Relaxed structures from a DFT study of the Σ25 (534)[11-2] symmetric tilt grain boundary in CsCl-type NiAl

They can include metastable forms and reference structures, such as a clean host or a free molecule. Learned potentials proposed many of the starting structures, and made any amorphous part.

One form of the boundary (60 Al and 60 Ni atoms), relaxed in r2SCAN:
120
Lattice="7.0148 0 0 -2.3383 8.267 0 0 0 24.8862" pbc="T T T"
Ni 1.128 4.074 0.349
Al 3.434 8.194 0.252
Ni 4.636 2.089 0.635
Al -0.04 6.232 0.637
Ni 1.12 0.122 0.918
Al 3.501 4.261 1.007
Al -0.055 2.239 1.463
Ni 2.259 6.367 1.53
Al 3.442 0.263 1.828
Ni -1.172 4.389 1.892
Ni 2.32 2.457 2.232
Al 4.657 6.561 2.167
Ni 5.736 0.418 2.71
Al 1.124 4.572 2.771
Al 4.638 2.581 3.077
Ni -0.021 6.708 3.15
Al 1.124 0.593 3.32
Ni 3.538 4.755 3.411
Ni -0.101 2.69 3.905
Al 2.258 6.879 3.961
Ni 3.438 0.798 4.221
Al -1.188 4.886 4.312
Ni 4.671 7.066 4.475
Al 2.309 2.952 4.61
Al 5.7 0.809 5.349
Ni 0.992 5.116 5.437
Ni 4.632 3.092 5.537
Ni 1.131 1.14 5.595
Al -0.027 7.351 5.645
Al 3.433 5.276 5.754
Al -0.045 3.042 6.389
Ni 3.543 1.059 6.814
Ni 4.671 7.458 6.836
Ni 2.308 3.309 6.885
Al -1.191 5.339 7.057
Al 2.31 7.236 7.328
Al 1.286 1.083 7.896
Al 4.607 3.001 8.065
Ni 3.581 5.227 8.071
Ni 0.03 7.133 8.216
Ni 5.857 0.895 8.447
Al 1.188 4.889 8.442
Al 4.713 7.035 9.126
Ni 2.422 2.845 9.242
Al 3.575 0.696 9.352
Ni -1.15 4.858 9.463
Al 0.003 2.694 9.728
Ni 2.312 6.774 9.804
Ni 1.249 0.578 10.272
Al 3.546 4.665 10.369
Ni 4.732 2.505 10.572
Al 0.03 6.657 10.646
Al 5.876 0.379 10.961
Ni 1.138 4.488 10.993
Al 2.397 2.368 11.547
Ni 4.731 6.519 11.493
Ni 3.579 0.196 11.809
Al -1.153 4.334 11.883
Ni 0.003 2.176 12.183
Al 2.361 6.306 12.25
Al 1.242 0.073 12.695
Ni 3.548 4.193 12.792
Al 4.716 2.035 13.08
Ni 0.04 6.178 13.078
Ni 3.556 8.145 13.361
Al 1.175 4.006 13.451
Al 4.732 6.028 13.906
Ni 2.418 1.9 13.973
Ni 5.848 3.878 14.335
Al 1.234 8.004 14.271
Al 0.019 1.706 14.61
Ni 2.357 5.81 14.675
Al 3.552 3.695 15.215
Ni -1.059 7.849 15.153
Al 0.038 5.686 15.52
Ni 4.697 1.558 15.593
Al 3.553 7.674 15.763
Ni 1.138 3.512 15.854
Ni 4.778 5.577 16.348
Al 2.419 1.388 16.405
Ni 1.239 7.469 16.665
Al 5.864 3.381 16.756
Ni 0.006 1.201 16.918
Al 2.368 5.315 17.053
Al -1.023 7.458 17.792
Ni 3.684 3.151 17.88
Ni 0.045 5.175 17.981
Ni 3.546 7.127 18.038
Al 4.703 0.916 18.088
Al 1.243 2.991 18.197
Al 4.722 5.224 18.833
Ni 0.006 0.808 19.279
Ni 2.368 4.958 19.328
Ni 1.133 7.208 19.257
Al 5.867 2.928 19.5
Al 2.367 1.031 19.772
Al 3.391 7.184 20.339
Ni 1.096 3.04 20.514
Al 0.069 5.266 20.508
Ni 4.646 1.134 20.66
Al 3.488 3.378 20.885
Ni -1.181 7.372 20.89
Al -0.037 1.231 21.569
Ni 2.255 5.422 21.685
Al 1.101 7.571 21.796
Ni 5.826 3.409 21.906
Ni 2.365 1.493 22.247
Al 4.673 5.573 22.171
Ni 3.427 7.689 22.716
Al 1.13 3.602 22.812
Ni -0.055 5.762 23.015
Al 4.647 1.61 23.089
Ni 3.538 3.779 23.436
Al -1.199 7.888 23.404
Ni -0.054 1.748 23.936
Al 2.279 5.899 23.99
Al 5.83 3.933 24.326
Ni 1.098 8.071 24.252
Ni 4.673 6.091 24.626
Al 2.315 1.961 24.693

One form of the boundary (60 Al and 60 Ni atoms), relaxed in r2SCAN:
120
Lattice="7.0148 0 0 -2.3383 8.267 0 0 0 24.8865" pbc="T T T"
Al 2.362 6.306 0.417
Ni 0.003 2.176 0.484
Al -1.153 4.334 0.784
Ni 3.579 0.196 0.858
Al 2.398 2.368 1.12
Ni 4.731 6.519 1.174
Al 5.876 0.379 1.706
Ni 1.138 4.488 1.674
Al 0.03 6.657 2.021
Ni 4.732 2.505 2.095
Al 3.546 4.665 2.298
Ni 1.25 0.578 2.395
Al 0.004 2.694 2.939
Ni 2.312 6.774 2.863
Ni -1.149 4.858 3.204
Al 3.576 0.696 3.315
Ni 2.422 2.845 3.425
Al 4.714 7.035 3.541
Ni 5.858 0.895 4.22
Al 1.189 4.889 4.225
Ni 0.031 7.133 4.451
Al 4.608 3.001 4.603
Ni 3.581 5.227 4.596
Al 1.286 1.083 4.772
Al 2.31 7.236 5.338
Al -1.19 5.338 5.61
Ni 2.308 3.309 5.782
Ni 4.671 7.458 5.832
Ni 3.544 1.059 5.853
Al -0.045 3.042 6.278
Al 3.434 5.276 6.913
Al -0.026 7.351 7.022
Ni 1.131 1.14 7.072
Ni 4.632 3.092 7.13
Ni 0.992 5.115 7.23
Al 5.7 0.808 7.318
Al 2.309 2.952 8.057
Ni 4.671 7.066 8.192
Ni 3.438 0.798 8.446
Al -1.187 4.886 8.355
Al 2.258 6.879 8.706
Ni -0.101 2.69 8.762
Al 1.124 0.593 9.347
Ni 3.538 4.755 9.256
Ni -0.021 6.708 9.517
Al 4.638 2.58 9.59
Al 1.125 4.572 9.896
Ni 5.736 0.418 9.957
Ni 2.32 2.456 10.436
Al 4.657 6.561 10.5
Al 3.442 0.263 10.839
Ni -1.172 4.389 10.775
Ni 2.259 6.367 11.137
Al -0.055 2.239 11.204
Ni 1.12 0.122 11.75
Al 3.501 4.261 11.66
Ni 4.636 2.089 12.032
Al -0.04 6.232 12.03
Ni 1.128 4.074 12.318
Al 3.434 8.194 12.415
Al 2.315 1.961 12.86
Ni 4.673 6.091 12.927
Al 5.829 3.933 13.228
Ni 1.097 8.071 13.301
Ni -0.055 1.748 13.618
Al 2.279 5.899 13.563
Ni 3.538 3.779 14.118
Al -1.199 7.888 14.15
Al 4.646 1.61 14.465
Ni -0.056 5.762 14.539
Al 1.13 3.602 14.741
Ni 3.427 7.689 14.838
Ni 2.364 1.493 15.307
Al 4.673 5.573 15.382
Ni 5.826 3.409 15.647
Al 1.101 7.571 15.758
Ni 2.254 5.422 15.868
Al -0.037 1.232 15.984
Al 3.488 3.378 16.668
Ni -1.181 7.372 16.664
Ni 4.646 1.134 16.894
Ni 1.095 3.04 17.039
Al 0.069 5.266 17.046
Al 3.39 7.184 17.215
Al 2.366 1.031 17.782
Al 5.867 2.929 18.053
Ni 2.368 4.958 18.225
Ni 0.005 0.809 18.275
Ni 1.133 7.208 18.296
Al 4.722 5.225 18.721
Al 1.243 2.991 19.357
Al 4.703 0.916 19.466
Ni 3.546 7.127 19.515
Ni 0.044 5.175 19.573
Ni 3.684 3.152 19.674
Al -1.023 7.458 19.761
Al 2.368 5.315 20.5
Ni 0.005 1.201 20.636
Al 5.864 3.381 20.798
Ni 1.238 7.469 20.889
Al 2.418 1.388 21.149
Ni 4.777 5.577 21.205
Ni 1.138 3.512 21.699
Al 3.552 7.674 21.79
Ni 4.697 1.559 21.96
Al 0.038 5.687 22.033
Al 3.552 3.695 22.339
Ni -1.06 7.849 22.4
Al 0.019 1.706 22.943
Ni 2.357 5.81 22.879
Ni 5.848 3.878 23.218
Al 1.234 8.004 23.283
Ni 2.418 1.9 23.581
Al 4.732 6.028 23.648
Al 1.175 4.006 24.103
Ni 3.556 8.145 24.193
Al 4.716 2.035 24.473
Ni 0.04 6.178 24.475
Ni 3.549 4.193 24.761
Al 1.242 0.073 24.858

One form of the boundary (116 Al and 116 Ni atoms), relaxed in r2SCAN:
232
Lattice="9.353 -8.267 0 4.6765 8.267 0 0 0 24.2578" pbc="T T T"
Al 9.314 -0.123 0.057
Ni 6.999 -4.24 0.197
Al 12.853 -2.056 0.348
Al 5.824 -2.052 0.386
Ni 1.191 2.072 0.384
Ni 8.21 2.057 0.423
Ni 4.669 0.131 0.664
Al 7.038 4.244 0.688
Al 9.338 -4.069 0.853
Ni 11.647 0.075 0.851
Al 3.533 2.248 1.142
Ni 5.82 6.379 1.117
Ni 8.111 -1.946 1.343
Al 10.515 2.205 1.339
Al 9.331 -7.998 1.599
Ni 4.708 -3.897 1.63
Ni 11.713 -3.904 1.581
Al 7.002 0.242 1.573
Al 3.512 -1.725 1.818
Al 10.495 -1.799 1.933
Ni 5.885 2.435 1.962
Ni 8.142 -5.825 2.205
Ni 2.332 0.44 2.391
Al 4.681 4.565 2.372
Ni 9.341 0.368 2.546
Al 7 -3.723 2.625
Al 10.519 -5.701 2.788
Ni 12.843 -1.555 2.831
Al 8.211 2.567 2.818
Ni 5.858 -1.548 2.864
Al 4.677 0.616 3.13
Ni 7.034 4.731 3.084
Ni 9.32 -3.61 3.313
Al 11.678 0.603 3.34
Ni 3.471 2.722 3.565
Al 5.8 6.908 3.576
Al 8.148 -1.433 3.793
Ni 10.491 2.724 3.773
Ni 7.073 0.747 3.911
Ni 9.372 -7.447 3.974
Al 4.703 -3.374 3.998
Al 11.698 -3.409 4.02
Ni 3.514 -1.252 4.085
Ni 10.536 -1.345 4.172
Al 5.849 2.79 4.339
Ni 4.639 5.043 4.796
Al 8.066 -5.449 4.9
Al 2.328 0.821 5.02
Ni 10.545 -5.219 5.154
Ni 6.953 -3.096 5.242
Al 9.347 0.995 5.164
Ni 8.169 3.172 5.184
Al 12.846 -1 5.289
Al 5.718 -0.788 5.259
Al 6.966 5.321 5.38
Al 9.441 -3.066 5.702
Al 3.502 3.177 6.002
Ni 9.405 -7.119 6.446
Ni 3.509 -0.832 6.431
Ni 10.509 -0.781 6.351
Ni 7.038 1.155 6.388
Ni 10.529 3.085 6.425
Ni 11.724 -3.026 6.477
Ni 5.831 3.426 6.492
Al 4.683 -2.988 6.606
Al 8.107 -0.989 6.771
Al 1.152 -0.969 6.928
Al 11.746 1.088 7.085
Al 4.778 1.133 7.258
Al 10.52 -5.094 7.55
Al 8.144 3.026 7.609
Ni 5.841 -1.093 7.721
Ni 12.823 -1.065 7.697
Ni 7.068 5.258 7.679
Al 7.094 -3.343 7.812
Ni 9.372 0.873 7.891
Ni 2.392 0.984 7.921
Al 4.606 4.996 7.916
Ni 8.205 -5.459 8.389
Al 10.483 -1.407 8.488
Al 3.528 -1.192 8.697
Al 9.391 -7.558 8.834
Al 7.05 0.737 8.838
Ni 5.935 2.897 8.758
Ni 4.685 -3.398 8.97
Ni 11.73 -3.413 8.979
Al 10.524 2.703 9.053
Ni 8.096 -1.466 9.232
Al 3.539 2.731 9.232
Ni 5.809 6.803 9.384
Al 9.318 -3.606 9.595
Ni 11.671 0.558 9.565
Ni 4.73 0.644 9.749
Al 7.045 4.691 9.933
Ni 10.552 -5.716 9.958
Ni 8.26 2.52 10.046
Al 5.836 -1.583 10.133
Al 12.848 -1.58 10.1
Ni 6.982 -3.79 10.331
Al 9.353 0.364 10.377
Al 2.351 0.434 10.498
Ni 4.649 4.538 10.524
Al 8.197 -5.907 10.807
Ni 10.475 -1.79 10.849
Ni 3.521 -1.705 11.06
Al 5.901 2.405 11.052
Ni 9.383 -8.049 11.274
Al 4.683 -3.905 11.349
Al 11.669 -3.91 11.307
Ni 7.053 0.216 11.269
Ni 10.521 2.195 11.522
Al 8.146 -1.96 11.657
Ni 3.524 2.256 11.695
Al 5.849 6.354 11.823
Al 11.696 0.061 12.042
Ni 9.319 -4.08 12.06
Al 4.716 0.123 12.186
Ni 7.03 4.24 12.326
Ni 12.839 -2.072 12.513
Al 1.176 2.056 12.477
Al 8.205 2.052 12.515
Ni 5.819 -2.057 12.552
Al 6.992 -4.244 12.817
Ni 9.361 -0.131 12.793
Ni 2.383 -0.075 12.98
Al 4.692 4.069 12.982
Ni 8.21 -6.379 13.246
Al 10.496 -2.248 13.271
Al 3.515 -2.205 13.467
Ni 5.918 1.946 13.472
Al 7.027 -0.242 13.702
Ni 2.317 3.904 13.71
Al 4.698 7.998 13.728
Ni 9.322 3.897 13.759
Al 10.518 1.725 13.947
Ni 8.145 -2.435 14.091
Al 3.534 1.799 14.062
Ni 5.887 5.825 14.334
Al 9.349 -4.565 14.5
Ni 11.698 -0.44 14.52
Ni 4.688 -0.368 14.675
Al 7.03 3.723 14.754
Al 5.819 -2.567 14.947
Al 3.51 5.701 14.917
Ni 8.171 1.548 14.993
Ni 1.186 1.555 14.96
Ni 6.996 -4.731 15.213
Al 9.353 -0.616 15.259
Ni 4.71 3.61 15.442
Al 2.352 -0.603 15.469
Al 8.229 -6.908 15.705
Ni 10.559 -2.722 15.694
Ni 3.539 -2.724 15.902
Al 5.881 1.433 15.922
Ni 6.957 -0.747 16.04
Al 2.332 3.409 16.149
Al 9.326 3.374 16.127
Ni 4.657 7.447 16.103
Ni 10.515 1.252 16.214
Ni 3.494 1.345 16.301
Al 8.18 -2.79 16.467
Ni 9.39 -5.043 16.925
Al 5.964 5.449 17.029
Al 11.701 -0.821 17.149
Ni 5.861 -3.172 17.313
Al 4.682 -0.995 17.293
Ni 3.485 5.219 17.283
Al 8.311 0.788 17.388
Al 1.184 1 17.418
Ni 7.077 3.096 17.371
Al 7.064 -5.321 17.509
Al 4.588 3.066 17.831
Al 10.527 -3.177 18.131
Ni 6.991 -1.155 18.517
Ni 3.521 0.781 18.48
Ni 8.198 -3.426 18.621
Ni 3.5 -3.085 18.554
Ni 10.52 0.832 18.56
Ni 2.305 3.026 18.606
Ni 4.625 7.119 18.574
Al 9.346 2.988 18.735
Al 5.923 0.989 18.9
Al 12.877 0.969 19.057
Al 2.283 -1.088 19.214
Al 9.252 -1.133 19.387
Al 5.885 -3.026 19.738
Al 3.51 5.094 19.679
Ni 6.961 -5.258 19.808
Ni 1.206 1.065 19.826
Ni 8.188 1.093 19.85
Al 6.935 3.343 19.941
Al 9.423 -4.996 20.045
Ni 4.658 -0.873 20.02
Ni 11.637 -0.984 20.05
Ni 5.825 5.459 20.518
Al 3.547 1.407 20.617
Al 10.502 1.192 20.826
Ni 8.095 -2.897 20.887
Al 6.979 -0.737 20.967
Al 4.638 7.558 20.963
Ni 2.3 3.413 21.108
Ni 9.344 3.398 21.099
Al 3.506 -2.703 21.182
Al 10.491 -2.731 21.361
Ni 5.934 1.466 21.361
Ni 8.221 -6.803 21.513
Ni 2.358 -0.558 21.694
Al 4.711 3.606 21.724
Ni 9.299 -0.644 21.878
Al 6.984 -4.691 22.061
Ni 3.478 5.716 22.086
Ni 5.769 -2.52 22.174
Al 1.181 1.58 22.229
Al 8.194 1.583 22.262
Al 4.676 -0.364 22.506
Ni 7.047 3.79 22.46
Al 11.679 -0.434 22.627
Ni 9.38 -4.538 22.653
Al 5.833 5.907 22.936
Ni 3.555 1.79 22.978
Al 8.128 -2.405 23.18
Ni 10.508 1.705 23.189
Ni 6.976 -0.216 23.398
Al 2.36 3.91 23.436
Ni 4.647 8.049 23.403
Al 9.346 3.905 23.478
Ni 3.509 -2.195 23.651
Ni 10.505 -2.256 23.824
Al 5.884 1.96 23.785
Al 8.181 -6.354 23.952
Al 2.333 -0.061 24.171
Ni 4.71 4.08 24.189

One form of the boundary (66 Al and 66 Ni atoms), relaxed in r2SCAN:
132
Lattice="7.0148 0 0 -2.3383 8.267 0 0 0 27.3986" pbc="T T T"
Al 4.097 1.007 0.285
Ni -0.582 5.135 0.278
Ni 2.934 3.177 0.622
Al -1.731 7.294 0.647
Ni 6.417 1.141 1.132
Al 1.738 5.285 1.131
Al 5.268 3.297 1.491
Ni 0.589 7.442 1.506
Ni 4.122 5.455 1.836
Al 1.781 1.348 1.87
Al 2.906 7.583 2.321
Ni 0.558 3.478 2.401
Al -0.584 5.624 2.728
Ni 4.133 1.467 2.79
Al 2.943 3.638 3.031
Ni -1.739 7.791 3.042
Al 6.428 1.666 3.546
Ni 1.693 5.751 3.622
Ni 5.257 3.821 3.943
Al 0.577 7.923 3.941
Al 4.107 5.957 4.226
Ni 1.855 1.85 4.274
Ni 2.844 7.994 4.735
Al 0.509 3.907 4.899
Ni -0.604 6.142 5.164
Al 0.546 0.097 5.342
Al 4.25 1.978 5.283
Ni 2.994 4.147 5.323
Al 1.678 6.121 6.267
Ni 2.848 0.103 6.379
Ni 4.152 6.566 6.518
Al 1.955 2.411 6.621
Al 5.192 4.335 6.563
Ni -0.471 2.261 6.885
Al 5.173 0.203 7.153
Ni 2.933 4.497 7.717
Al 0.72 0.219 7.806
Ni -0.523 6.33 7.775
Ni 4.084 2.184 7.852
Al 0.55 4.205 8.203
Al 4.106 6.299 8.819
Ni 1.698 2.146 8.931
Al 3.063 0.037 8.989
Ni 5.244 4.126 9.079
Al 6.28 1.918 9.381
Ni 1.714 6.075 9.44
Al 2.936 3.937 9.979
Ni -1.685 8.11 10.087
Al -0.576 5.927 10.261
Ni 4.053 1.822 10.413
Ni 0.53 3.755 10.696
Al 2.915 7.92 10.691
Al 1.756 1.642 11.244
Ni 4.11 5.801 11.179
Al 5.252 3.633 11.537
Ni 0.597 7.73 11.479
Ni 6.393 1.473 11.901
Al 1.747 5.594 11.898
Ni 2.94 3.467 12.397
Al -1.744 7.592 12.422
Ni -0.569 5.436 12.722
Al 4.081 1.294 12.78
Al 0.566 3.29 13.139
Ni 2.889 7.398 13.131
Ni 1.753 1.171 13.639
Al 4.105 5.289 13.611
Ni 5.258 3.132 13.977
Al 0.579 7.26 13.984
Al 6.408 0.973 14.346
Ni 1.742 5.09 14.321
Al 2.938 2.982 14.83
Ni -1.741 7.126 14.832
Ni 4.087 0.825 15.206
Al -0.591 4.969 15.19
Ni 0.555 2.812 15.535
Al 2.895 6.919 15.57
Al 1.77 0.684 16.02
Ni 4.118 4.788 16.1
Al 5.26 2.643 16.428
Ni 0.543 6.8 16.489
Ni 6.416 0.476 16.742
Al 1.733 4.629 16.731
Al -1.752 6.601 17.246
Ni 2.983 2.516 17.322
Al 4.099 0.344 17.641
Ni -0.58 4.446 17.642
Al 0.569 2.31 17.926
Ni 2.822 6.417 17.974
Ni 1.832 0.272 18.434
Al 4.167 4.36 18.599
Ni 5.28 2.125 18.863
Ni 1.682 4.12 19.022
Al 0.426 6.289 18.983
Al 4.131 8.17 19.041
Al 2.999 2.146 19.967
Ni 1.829 8.164 20.078
Ni 0.524 1.701 20.217
Al -0.516 3.932 20.262
Al 2.722 5.856 20.32
Ni 5.148 6.006 20.584
Al -0.496 8.064 20.853
Ni 1.743 3.77 21.416
Ni 5.199 1.937 21.475
Al 3.956 8.048 21.506
Ni 0.592 6.083 21.551
Al 4.127 4.062 21.902
Al 0.57 1.968 22.518
Ni 2.978 6.121 22.63
Al 1.613 8.23 22.689
Ni -0.568 4.141 22.779
Ni 2.962 2.192 23.139
Al -1.603 6.348 23.08
Al 1.74 4.33 23.679
Ni 6.361 0.157 23.787
Al 5.252 2.34 23.96
Ni 0.623 6.445 24.112
Al 1.761 0.347 24.39
Ni 4.147 4.511 24.396
Ni 0.567 2.466 24.878
Al 2.92 6.625 24.943
Ni 4.08 0.537 25.178
Al -0.575 4.634 25.236
Al 2.93 2.673 25.597
Ni -1.716 6.794 25.601
Al 6.42 0.675 26.121
Ni 1.737 4.8 26.096
Ni 5.245 2.831 26.422
Al 0.596 6.973 26.479
Ni 1.788 0.868 26.831
Al 4.11 4.977 26.838
Al 0.572 2.978 27.31
Ni 2.923 7.096 27.338

One form of the boundary (116 Al and 116 Ni atoms), relaxed in r2SCAN:
232
Lattice="9.353 -8.267 0 4.6765 8.267 0 0 0 24.1134" pbc="T T T"
Ni 6.425 -3.28 0.384
Al 1.733 0.88 0.381
Al 8.749 0.874 0.406
Ni 4.081 4.997 0.352
Ni 7.583 3.064 0.643
Ni 9.906 -5.207 0.674
Al 5.275 -1.08 0.718
Al 12.286 -1.085 0.71
Ni 4.094 1.049 1.117
Al 6.421 5.174 1.139
Al 8.755 -3.076 1.164
Ni 11.1 1.039 1.151
Ni 7.598 -0.961 1.635
Al 2.903 3.186 1.564
Al 9.921 3.174 1.558
Ni 5.274 7.3 1.6
Al 8.781 -7.045 1.895
Ni 4.095 -2.923 1.852
Ni 11.098 -2.892 1.882
Al 6.432 1.224 1.895
Al 2.923 -0.793 2.337
Ni 7.566 -4.917 2.389
Al 9.927 -0.776 2.397
Ni 5.211 3.361 2.39
Al 6.42 -2.763 2.787
Ni 1.783 1.341 2.818
Ni 8.775 1.341 2.81
Al 4.07 5.496 2.781
Al 9.943 -4.728 3.07
Ni 12.307 -0.591 3.069
Al 7.594 3.522 3.064
Ni 5.269 -0.574 3.151
Al 4.082 1.531 3.607
Al 11.084 1.538 3.623
Ni 6.361 5.642 3.636
Ni 8.722 -2.577 3.677
Ni 5.254 -4.591 4.005
Al 0.594 -0.462 4.015
Al 7.595 -0.455 4.048
Ni 2.898 3.685 4.015
Al 4.092 -2.455 4.227
Ni 8.844 -6.534 4.268
Al 11.101 -2.413 4.286
Ni 6.474 1.721 4.279
Ni 2.873 -0.399 4.763
Al 7.531 -4.428 4.852
Ni 9.862 -0.314 4.938
Al 5.164 3.809 4.892
Ni 6.405 -2.269 5.199
Al 8.776 1.858 5.206
Ni 4.069 6.021 5.195
Al 12.287 -0.073 5.346
Al 1.839 1.844 5.255
Ni 9.928 -4.23 5.356
Ni 7.598 4.038 5.366
Al 5.243 -0.075 5.52
Al 6.31 5.989 6.341
Al 8.691 -2.179 6.444
Al 5.223 -4.091 6.544
Ni 4.087 -1.969 6.501
Ni 0.539 0.039 6.52
Ni 7.574 0.044 6.488
Ni 10.934 1.818 6.478
Al 8.749 -6.005 6.583
Ni 11.131 -1.787 6.563
Al 6.397 2.198 6.624
Al 2.817 4.314 6.551
Ni 3.953 2.196 6.835
Al 2.947 -0.013 7.197
Ni 9.889 -3.992 7.741
Ni 6.441 -2.138 7.751
Ni 5.26 0.095 7.807
Al 12.265 0.065 7.8
Ni 7.62 4.256 7.761
Ni 4.136 6.187 7.827
Al 8.78 2.025 7.923
Al 1.69 2.145 7.994
Ni 9.806 -0.199 8.051
Al 7.527 -4.251 8.248
Al 5.229 4.027 8.229
Al 11.141 -2.227 8.842
Al 4.149 -2.096 8.805
Ni 8.783 -6.33 8.933
Ni 6.488 1.983 8.943
Al 7.503 -0.251 9.003
Al 0.672 -0.248 9.048
Ni 5.245 -4.348 9.105
Ni 2.956 3.885 9.095
Ni 8.724 -2.354 9.384
Al 4.092 1.651 9.389
Al 11.057 1.728 9.477
Ni 6.428 5.856 9.492
Al 9.943 -4.48 10.036
Al 7.62 3.754 10.05
Ni 12.342 -0.378 10.081
Ni 5.303 -0.388 10.171
Al 6.447 -2.54 10.277
Ni 8.768 1.546 10.331
Al 4.121 5.714 10.297
Ni 1.747 1.613 10.39
Ni 7.564 -4.702 10.719
Al 9.926 -0.57 10.667
Al 2.92 -0.545 10.73
Ni 5.235 3.545 10.732
Ni 4.106 -2.669 11.184
Ni 11.151 -2.666 11.219
Al 8.776 -6.836 11.256
Al 6.45 1.43 11.268
Ni 7.622 -0.753 11.5
Al 2.931 3.422 11.539
Al 9.928 3.403 11.525
Ni 5.29 7.511 11.503
Al 8.777 -2.862 11.938
Ni 4.064 1.285 11.944
Ni 11.079 1.25 11.955
Al 6.44 5.396 11.967
Ni 9.949 -4.997 12.409
Al 12.297 -0.88 12.438
Ni 7.605 3.28 12.44
Al 5.28 -0.874 12.463
Ni 6.447 -3.064 12.7
Ni 4.123 5.207 12.73
Al 1.743 1.085 12.767
Al 8.755 1.08 12.775
Al 7.609 -5.174 13.195
Ni 2.93 -1.039 13.208
Ni 9.936 -1.049 13.174
Al 5.274 3.076 13.22
Al 4.108 -3.174 13.615
Al 11.127 -3.186 13.621
Ni 8.756 -7.3 13.657
Ni 6.431 0.961 13.692
Ni 2.931 2.892 13.939
Ni 9.934 2.923 13.909
Al 7.598 -1.224 13.952
Al 5.248 7.045 13.951
Ni 8.818 -3.361 14.447
Al 11.106 0.793 14.394
Ni 6.464 4.917 14.446
Al 4.103 0.776 14.454
Al 9.96 -5.496 14.837
Al 7.61 2.763 14.844
Ni 5.254 -1.341 14.866
Ni 12.247 -1.341 14.875
Al 6.435 -3.522 15.121
Ni 1.723 0.591 15.125
Al 4.087 4.728 15.127
Ni 8.76 0.574 15.208
Ni 7.668 -5.642 15.693
Al 2.945 -1.538 15.68
Al 9.947 -1.531 15.663
Ni 5.307 2.577 15.734
Ni 11.131 -3.685 16.071
Al 6.435 0.455 16.104
Al 13.436 0.462 16.071
Ni 8.776 4.591 16.062
Ni 7.555 -1.721 16.335
Al 2.928 2.413 16.342
Al 9.937 2.455 16.284
Ni 5.186 6.534 16.325
Ni 11.157 0.399 16.819
Al 8.865 -3.809 16.949
Al 6.498 4.428 16.908
Ni 4.168 0.314 16.995
Ni 9.96 -6.021 17.252
Al 5.254 -1.858 17.263
Al 12.191 -1.844 17.312
Ni 7.625 2.269 17.256
Ni 6.432 -4.038 17.423
Al 1.742 0.073 17.403
Ni 4.101 4.23 17.413
Al 8.786 0.075 17.577
Al 7.719 -5.989 18.397
Ni 3.095 -1.818 18.535
Ni 6.455 -0.044 18.545
Al 5.338 2.179 18.501
Al 11.213 -4.314 18.607
Ni 13.491 -0.039 18.577
Ni 2.898 1.787 18.62
Ni 9.943 1.969 18.558
Al 8.807 4.091 18.601
Al 5.281 6.005 18.64
Al 7.633 -2.198 18.68
Ni 10.076 -2.196 18.891
Al 11.082 0.013 19.254
Ni 6.409 -4.256 19.818
Ni 7.588 2.138 19.807
Ni 4.141 3.992 19.798
Ni 9.894 -6.187 19.883
Al 1.765 -0.065 19.856
Ni 8.769 -0.095 19.864
Al 5.25 -2.025 19.979
Al 12.339 -2.145 20.051
Ni 4.223 0.199 20.108
Al 8.8 -4.027 20.286
Al 6.503 4.251 20.304
Al 9.88 2.096 20.862
Al 2.888 2.227 20.899
Ni 7.542 -1.983 21
Ni 5.247 6.33 20.99
Al 13.357 0.248 21.105
Al 6.526 0.251 21.059
Ni 11.073 -3.885 21.151
Ni 8.785 4.348 21.161
Al 9.938 -1.651 21.446
Ni 5.305 2.354 21.441
Ni 7.602 -5.856 21.548
Al 2.972 -1.728 21.534
Al 6.409 -3.754 22.106
Ni 1.687 0.378 22.138
Al 4.087 4.48 22.093
Ni 8.726 0.388 22.228
Al 7.583 2.54 22.333
Al 9.909 -5.714 22.354
Ni 12.282 -1.613 22.447
Ni 5.261 -1.546 22.388
Al 4.104 0.57 22.723
Ni 8.794 -3.545 22.788
Al 11.11 0.545 22.787
Ni 6.466 4.702 22.776
Ni 9.924 2.669 23.241
Al 7.579 -1.43 23.325
Ni 2.878 2.666 23.275
Al 5.253 6.836 23.313
Ni 8.739 -7.511 23.56
Al 4.101 -3.403 23.582
Al 11.099 -3.422 23.595
Ni 6.407 0.753 23.557
Al 7.589 -5.396 24.023
Ni 9.965 -1.285 24.001
Ni 2.951 -1.25 24.012
Al 5.253 2.862 23.995
